Relaxed structures: Pm-3m BaZrO3(110) on Pnma LaYO3(001)

2 cells of BaZrO3(110) on 1 of LaYO3(001), with [1-10] along [100]; the film is strained by +2.4% and +1.2% in the plane and −1.1% along its normal. The learned potential PET-MAD placed the film on the substrate, for up to three pairs of terminations. DFT then relaxed up to 6 Å on each side of the interface, with the rest of the substrate held and the rest of the film rigid, and the same atoms of each slab alone.

The interface (14 Ba, 14 La, 84 O, 14 Y and 14 Zr atoms), relaxed in r2SCAN+rVV10:
140
Lattice="6.0746 0 0 0 8.4871 0 0 0 53.76" pbc="T T F"
O 2.26 0.183 6.905
O 2.263 4.059 6.908
O 0.551 6.366 7.316
La 2.94 6.367 7.431
La 3.257 2.121 7.611
Y 0.226 4.265 7.767
Y 0.224 8.466 7.767
O 5.654 2.121 7.909
O 4.309 4.893 8.805
O 4.305 7.842 8.798
O 1.014 4.527 9.724
O 1.011 8.207 9.724
O 2.721 2.122 9.851
La 5.748 6.364 10.486
Y 3.072 4.263 10.582
Y 3.071 8.466 10.582
La 0.363 2.122 10.761
O 3.391 6.366 11.366
O 4.896 0.587 11.74
O 4.896 3.657 11.74
O 1.859 0.587 12.421
O 1.859 3.657 12.421
O 0.364 6.365 12.784
Y 0 0 13.547
La 3.339 2.122 13.454
Y 0 4.244 13.547
La 2.735 6.365 13.641
O 5.711 2.122 14.311
O 4.215 4.83 14.674
O 4.215 7.901 14.674
O 1.178 4.83 15.355
O 1.178 7.901 15.355
O 2.674 2.122 15.718
La 5.772 6.365 16.388
Y 3.037 0 16.481
Y 3.037 4.244 16.481
La 0.302 2.122 16.574
O 3.401 6.365 17.245
O 4.896 0.587 17.608
O 4.896 3.657 17.608
O 1.859 0.587 18.289
O 1.859 3.657 18.289
O 0.364 6.365 18.651
La 3.339 2.122 19.322
Y 0 0 19.415
Y 0 4.244 19.415
La 2.735 6.365 19.508
O 5.711 2.122 20.179
O 4.215 4.83 20.541
O 4.215 7.901 20.541
O 1.189 4.846 21.217
O 1.176 7.889 21.225
O 2.675 2.126 21.585
La 5.761 6.354 22.255
Y 3.032 0.001 22.35
La 0.306 2.125 22.444
Y 3.039 4.244 22.352
O 3.386 6.371 23.176
O 4.912 0.538 23.428
O 4.965 3.774 23.387
O 1.864 0.625 24.14
O 1.895 3.642 24.163
O 0.377 6.372 24.582
Y 0.004 0.017 25.238
Y 0.01 4.236 25.239
La 3.306 2.112 25.288
La 2.754 6.363 25.435
O 5.668 2.131 25.8
O 4.192 4.623 26.512
O 4.188 8.119 26.51
O 1.406 4.674 26.929
O 1.406 8.077 26.925
O 2.978 2.127 27.838
Zr 2.978 4.293 28.194
Zr 2.976 8.444 28.196
Ba 0.025 2.127 28.316
Ba 5.942 6.371 28.3
O 3.086 6.37 28.534
O 4.592 0.145 29.61
O 4.591 4.109 29.611
O 1.535 0.143 29.746
O 1.534 4.109 29.745
O 6.033 6.37 31.105
Zr 6.041 0.029 31.158
Ba 3.013 2.127 31.177
Zr 6.042 4.224 31.158
Ba 2.975 6.37 31.194
O 6.023 2.126 31.272
O 1.48 0.004 32.626
O 4.517 0.004 32.626
O 1.48 4.248 32.626
O 4.517 4.248 32.626
Zr 2.999 0.004 34.093
O 2.999 2.126 34.093
Ba 6.036 2.126 34.093
Zr 2.999 4.248 34.093
O 2.999 6.37 34.093
Ba 6.036 6.37 34.093
O 1.48 0.004 35.56
O 4.517 0.004 35.56
O 1.48 4.248 35.56
O 4.517 4.248 35.56
Zr 6.036 0.004 37.027
Ba 2.999 2.126 37.027
O 6.036 2.126 37.027
Zr 6.036 4.248 37.027
Ba 2.999 6.37 37.027
O 6.036 6.37 37.027
O 1.48 0.004 38.494
O 4.517 0.004 38.494
O 1.48 4.248 38.494
O 4.517 4.248 38.494
Zr 2.999 0.004 39.961
O 2.999 2.126 39.961
Ba 6.036 2.126 39.961
Zr 2.999 4.248 39.961
O 2.999 6.37 39.961
Ba 6.036 6.37 39.961
O 1.48 0.004 41.428
O 4.517 0.004 41.428
O 1.48 4.248 41.428
O 4.517 4.248 41.428
Zr 5.999 0.007 42.912
Ba 2.989 2.127 42.861
O 6.047 2.127 42.908
Zr 5.999 4.25 42.912
Ba 2.989 6.37 42.861
O 6.047 6.371 42.908
O 1.691 0.003 44.148
O 1.691 4.247 44.148
O 4.717 0.006 44.533
O 4.717 4.249 44.533
Zr 2.761 0.006 45.79
Zr 2.761 4.25 45.79
O 3.148 2.128 45.876
Ba 5.984 2.13 45.893
O 3.148 6.372 45.876
Ba 5.984 6.373 45.893
O 1.174 0.005 46.862
O 1.174 4.248 46.862

The strained slab of Pm-3m BaZrO3(110) alone (14 Ba, 42 O and 14 Zr atoms), relaxed in r2SCAN+rVV10:
70
Lattice="6.0746 0 0 0 8.4871 0 0 0 33.6" pbc="T T F"
O 1.189 0.003 6.97
O 1.189 4.247 6.969
Ba 5.987 2.125 7.931
Ba 5.988 6.369 7.931
Zr 2.768 0.004 8.049
O 3.147 2.125 7.97
Zr 2.768 4.247 8.049
O 3.148 6.368 7.969
O 4.718 0.003 9.293
O 4.718 4.246 9.293
O 1.688 0.001 9.685
O 1.688 4.248 9.684
Zr 5.997 0.004 10.919
O 6.045 2.125 10.922
Zr 5.997 4.247 10.919
O 6.043 6.368 10.923
Ba 2.978 2.125 10.97
Ba 2.981 6.368 10.97
O 1.476 0.003 12.4
O 4.513 0.003 12.4
O 1.476 4.246 12.4
O 4.513 4.246 12.4
Zr 2.995 0.003 13.867
O 2.995 2.124 13.867
Ba 6.032 2.124 13.867
Zr 2.995 4.246 13.867
O 2.995 6.368 13.867
Ba 6.032 6.368 13.867
O 1.476 0.003 15.335
O 4.513 0.003 15.335
O 1.476 4.246 15.335
O 4.513 4.246 15.335
Zr 6.032 0.003 16.802
Ba 2.995 2.124 16.802
O 6.032 2.124 16.802
Zr 6.032 4.246 16.802
Ba 2.995 6.368 16.802
O 6.032 6.368 16.802
O 1.476 0.003 18.269
O 4.513 0.003 18.269
O 1.476 4.246 18.269
O 4.513 4.246 18.269
Zr 2.995 0.003 19.736
O 2.995 2.124 19.736
Ba 6.032 2.124 19.736
Zr 2.995 4.246 19.736
O 2.995 6.368 19.736
Ba 6.032 6.368 19.736
O 1.476 0.003 21.203
O 4.513 0.003 21.203
O 1.476 4.246 21.203
O 4.513 4.246 21.203
Ba 2.986 2.125 22.636
Ba 2.986 6.369 22.636
Zr 5.995 0.005 22.686
O 6.043 2.126 22.683
Zr 5.995 4.249 22.686
O 6.043 6.369 22.683
O 1.687 0.001 23.922
O 1.687 4.245 23.922
O 4.713 0.004 24.308
O 4.713 4.248 24.308
Zr 2.757 0.004 25.564
Zr 2.757 4.248 25.564
O 3.144 2.126 25.651
Ba 5.98 2.128 25.667
O 3.144 6.37 25.651
Ba 5.98 6.372 25.667
O 1.17 0.003 26.637
O 1.17 4.247 26.637
